Relaxed point defects in Y6Ni2Sn (Immm)

Each is one defect in a periodic cell, named by the atoms that it adds and removes. Nearby atoms may have rearranged, and its site needn't be the most stable one. Unless it was free, the lattice is the bulk crystal's, which may come from another functional.

One interstitial H atom (HNi4Sn2Y12, net moment 0.6 μB), relaxed in r2SCAN with the lattice free:
19
Lattice="-4.6279 -4.8593 -5.0465 9.3035 9.7538 -0.0774 9.2742 -0.0528 10.1266" pbc="T T T"
Y 4.728 2.89 -2.779
H 2.35 2.439 -2.545
Y 0.012 -1.977 -2.32
Y 7.592 4.879 -1.773
Sn 9.315 9.746 -0.061
Y 2.769 -1.772 0.005
Y 2.754 1.754 -0.024
Sn 4.664 4.869 -0.022
Ni 9.307 6.351 -0.05
Ni 4.662 -0.038 1.254
Y 7.556 4.846 1.735
Y 6.418 -0.02 3.301
Ni 9.312 4.864 3.782
Y 11.205 6.598 5.031
Ni 4.667 -1.525 5.086
Y 11.22 3.072 5.06
Y 6.382 -0.053 6.809
Y 13.961 6.803 7.356
Y 9.245 1.936 7.815
